Relaxed structures: In0.5Al0.125Ga0.375As/In0.625Ga0.375P on InP(001)

Each layer is strained to the substrate's lattice, and an alloy is one quasirandom cell.

A superlattice of the two layers (Al3As24Ga14In31P24), relaxed in r2SCAN:
96
Lattice="8.3226 0 0 0 8.3226 0 0 0 34.1777" pbc="T T T"
Al 4.169 4.181 0.775
In 8.313 4.174 0.819
In 4.17 8.309 0.823
In 8.31 8.303 0.769
As 2.2 4.164 2.202
As 2.064 0.007 2.322
As 6.122 4.249 2.261
As 6.255 8.23 2.381
In 2.122 2.127 3.809
In 6.207 2.118 3.787
In 2.117 6.205 3.802
Ga 6.206 6.199 3.755
As 8.207 6.136 5.171
As 8.319 2.191 5.299
As 4.282 6.245 5.285
As 4.171 2.08 5.414
Ga 4.198 4.199 6.675
Ga 8.28 4.204 6.664
Al 4.2 8.29 6.682
In 8.282 8.288 6.672
As 2.076 4.266 7.956
As 6.241 4.166 8.07
As 2.186 8.215 8.055
As 6.133 0.004 8.169
Ga 2.114 6.208 9.44
In 2.114 2.111 9.46
Ga 6.209 2.114 9.467
Ga 6.213 6.216 9.454
As 0.002 6.246 10.729
As 8.214 2.068 10.847
As 4.164 6.125 10.836
As 4.274 2.19 10.955
In 8.279 4.199 12.331
In 4.198 8.279 12.325
Al 4.201 4.198 12.352
In 8.27 8.275 12.368
As 2.175 4.165 13.707
As 2.093 0.002 13.831
As 6.144 4.278 13.85
As 6.211 8.203 13.973
In 2.124 2.124 15.321
In 6.204 2.116 15.338
In 2.115 6.203 15.324
Ga 6.199 6.199 15.377
As 8.237 6.218 16.735
As 0.01 2.095 16.816
As 4.156 2.174 16.937
As 4.238 6.146 16.857
Ga 4.172 4.178 18.327
In 8.318 4.181 18.345
In 4.168 8.3 18.35
In 8.317 8.297 18.312
P 2.2 4.184 19.672
P 6.127 4.165 19.67
P 2.072 8.304 19.785
P 6.253 8.319 19.783
In 2.124 2.118 21.177
In 6.206 2.117 21.166
In 2.124 6.207 21.218
In 6.206 6.206 21.175
P 8.311 2.195 22.575
P 8.304 6.13 22.591
P 4.181 2.078 22.689
P 4.188 6.245 22.706
Ga 4.199 0.003 23.943
In 8.281 0.005 23.916
Ga 4.194 4.158 23.921
Ga 8.286 4.159 23.902
P 2.075 4.161 25.068
P 2.187 0.001 25.176
P 6.241 4.159 25.23
P 6.13 0.002 25.338
In 2.114 2.118 26.549
In 2.114 6.205 26.549
Ga 6.207 2.117 26.551
Ga 6.207 6.206 26.552
P 8.218 2.071 27.824
P 8.219 6.252 27.828
P 4.266 2.196 27.933
P 4.265 6.128 27.937
In 4.203 0.004 29.266
In 8.279 0.004 29.299
Ga 4.215 4.159 29.281
In 8.289 4.159 29.259
P 2.189 4.152 30.564
P 2.098 0.011 30.686
P 6.15 4.16 30.651
P 6.222 0.004 30.775
In 2.127 2.122 32.119
In 2.124 6.204 32.077
In 6.207 6.203 32.144
In 6.209 2.122 32.152
P 0.006 2.1 33.537
P 0.02 6.218 33.501
P 4.147 6.147 33.625
P 4.168 2.179 33.662
